Relaxed point defects in TaHfC2 (R-3m)

Each is one defect in a periodic cell, named by the atoms that it adds and removes. Nearby atoms may have rearranged, and its site needn't be the most stable one. Unless it was free, the lattice is the bulk crystal's, which may come from another functional.

Cu in place of one Hf atom (C30CuHf14Ta15), relaxed in r2SCAN:
60
Lattice="-4.8129 8.3361 0 8.0215 -0.9262 -5.2597 -8.0215 -0.9262 -5.2597" pbc="T T T"
C -3.204 1.844 -9.251
C -4.808 4.629 -9.253
C -1.601 -0.927 -9.247
Hf -3.207 -0.01 -7.868
Hf 0.01 0.002 -7.878
Hf 3.22 0.004 -7.871
Hf -4.809 2.774 -7.897
Hf -1.589 2.781 -7.914
Hf -6.419 5.55 -7.889
Hf -3.196 5.551 -7.889
C -4.81 0.922 -6.519
C -1.598 0.926 -6.53
C 1.609 0.928 -6.528
C 4.817 0.924 -6.523
C -6.423 3.693 -6.533
C -3.198 3.695 -6.537
C 0.019 3.7 -6.542
C 3.218 3.663 -6.486
C -8.028 6.473 -6.527
C -4.808 6.477 -6.531
C -1.591 6.474 -6.53
C 1.575 6.5 -6.484
Ta 6.399 1.838 -5.268
Ta -6.413 1.859 -5.261
Ta -3.184 1.869 -5.259
Ta 0.024 1.87 -5.279
Ta -8.053 4.621 -5.293
Ta -1.566 4.627 -5.293
Ta 1.648 4.638 -5.3
Ta -4.784 -0.923 -5.238
Ta 3.192 1.813 -5.24
Ta -4.803 4.663 -5.23
Ta -6.37 7.381 -5.218
Ta -3.242 7.372 -5.22
Ta -0.018 7.399 -5.241
C -6.438 5.527 -4.055
C -6.407 0.004 -3.991
C -3.197 -0.006 -3.994
C 0 0.012 -4.029
C 3.206 -0.013 -3.984
C -8.015 2.775 -4.004
C -4.808 2.779 -4
C -1.602 2.774 -4
C 1.609 2.768 -3.991
C -3.181 5.524 -4.049
C -9.612 5.558 -3.999
C -0.002 5.557 -3.996
Hf -0.009 3.696 -2.652
Hf -1.59 0.907 -2.63
Hf 1.589 0.899 -2.618
Hf -6.38 3.746 -2.649
Hf -3.234 3.74 -2.641
Hf -7.955 6.481 -2.637
Hf -1.663 6.471 -2.637
Cu -4.813 6.909 -2.405
C 0.002 1.848 -1.263
C -1.614 4.625 -1.275
C -3.172 7.423 -1.219
Ta -3.253 5.553 -0.044
Ta -4.812 8.311 -0.011

Cu in place of one Ta atom (C30CuHf15Ta14), relaxed in r2SCAN:
60
Lattice="-4.8129 8.3361 0 8.0215 -0.9262 -5.2597 -8.0215 -0.9262 -5.2597" pbc="T T T"
Ta -1.585 0.878 -10.507
C -1.674 -0.893 -9.226
C -3.22 1.845 -9.248
C -4.819 4.547 -9.226
Hf -3.235 0.003 -7.858
Hf -0.007 -0.017 -7.915
Hf 3.232 0.008 -7.858
Hf -4.826 2.752 -7.859
Hf -1.621 2.765 -7.901
Hf 1.602 2.78 -7.884
Hf -6.394 5.571 -7.939
Hf -3.24 5.558 -7.927
C -4.818 0.922 -6.507
C -1.605 0.922 -6.516
C 1.601 0.925 -6.519
C 4.818 0.926 -6.517
C -6.415 3.712 -6.517
C -3.215 3.704 -6.516
C -0.016 3.695 -6.527
C 3.204 3.704 -6.523
C 1.527 6.435 -6.548
C -8.015 6.481 -6.52
C -4.815 6.483 -6.531
C -1.617 6.474 -6.526
Cu -7.654 -0.693 -5.37
Ta 1.61 -0.923 -5.257
Ta 4.882 -0.923 -5.259
Ta -8.037 4.617 -5.284
Ta -4.816 4.638 -5.266
Ta -1.595 4.64 -5.28
Ta 1.635 4.682 -5.27
Ta 4.771 4.666 -5.254
Ta -9.678 7.396 -5.254
Ta -6.421 7.402 -5.258
Ta -6.446 1.824 -5.241
Ta -3.212 1.846 -5.232
Ta 0.002 1.85 -5.25
Ta 3.217 1.862 -5.232
C -3.2 0.003 -3.989
C -0.002 -0.002 -3.983
C 3.198 0.001 -3.992
C -8.022 2.777 -3.991
C -4.803 2.787 -3.987
C -1.603 2.776 -3.995
C 1.601 2.767 -3.993
C -9.638 5.552 -3.997
C -6.417 5.557 -3.995
C -3.212 5.559 -3.996
C 0.001 5.558 -4.001
C -6.346 0.044 -3.944
Hf -8.053 6.468 -2.659
Hf -1.583 6.485 -2.651
Hf -1.581 0.914 -2.583
Hf 1.585 0.913 -2.597
Hf -3.195 3.717 -2.612
Hf 0.012 3.721 -2.65
Hf -4.815 6.5 -2.592
C -0.007 1.929 -1.294
C -1.596 4.636 -1.263
C -3.153 7.369 -1.293

Cu in place of one C atom (C29CuHf15Ta15), relaxed in r2SCAN:
60
Lattice="-4.8129 8.3361 0 8.0215 -0.9262 -5.2597 -8.0215 -0.9262 -5.2597" pbc="T T T"
C -1.601 -0.918 -9.262
C -3.203 1.859 -9.254
C -4.809 4.626 -9.263
Hf 0.003 0.108 -7.988
Hf -6.506 5.502 -7.985
Hf -3.114 5.506 -7.986
Hf -3.198 0.001 -7.884
Hf 3.206 -0.002 -7.883
Hf -4.812 2.79 -7.883
Hf -1.607 2.779 -7.875
Hf 1.609 2.795 -7.859
Hf 0.015 5.555 -7.862
C -4.81 0.928 -6.529
C -1.6 0.934 -6.521
C 1.615 0.935 -6.52
C 4.819 0.931 -6.527
C -6.419 3.7 -6.527
C -3.204 3.702 -6.524
C 0.002 3.705 -6.518
C 3.215 3.709 -6.528
C -8.024 6.486 -6.522
Cu -4.807 6.488 -6.509
C -1.593 6.487 -6.52
C 1.613 6.487 -6.526
Ta -8.015 -0.926 -5.257
Ta -4.829 -0.918 -5.276
Ta 4.839 -0.912 -5.275
Ta -6.418 1.832 -5.283
Ta 0.007 1.835 -5.261
Ta -3.187 1.864 -5.269
Ta 3.213 1.877 -5.255
Ta -8.012 4.638 -5.256
Ta -1.606 4.644 -5.255
Ta 1.621 4.621 -5.266
Ta 4.793 4.618 -5.268
Ta -1.738 -0.848 -5.176
Ta 1.749 -0.84 -5.175
Ta -4.806 4.477 -5.175
C -6.412 0.004 -4.001
C -3.222 0.012 -3.973
C 0.005 0.012 -3.987
C 3.232 0.017 -3.972
C -8.021 2.796 -4.005
C -4.809 2.765 -3.973
C -1.599 2.781 -3.994
C 1.609 2.783 -3.994
C -0.008 5.548 -4.001
C -9.609 5.55 -4.002
C -6.42 5.555 -3.989
C -3.198 5.553 -3.989
Hf -4.808 6.488 -2.656
Hf -1.589 0.938 -2.615
Hf 1.605 0.941 -2.62
Hf -3.193 3.707 -2.607
Hf 0.002 3.692 -2.627
Hf -1.611 6.479 -2.602
C 0.001 1.854 -1.267
C -1.599 4.629 -1.262
C -3.211 7.412 -1.265
Ta -1.618 2.778 -0.013
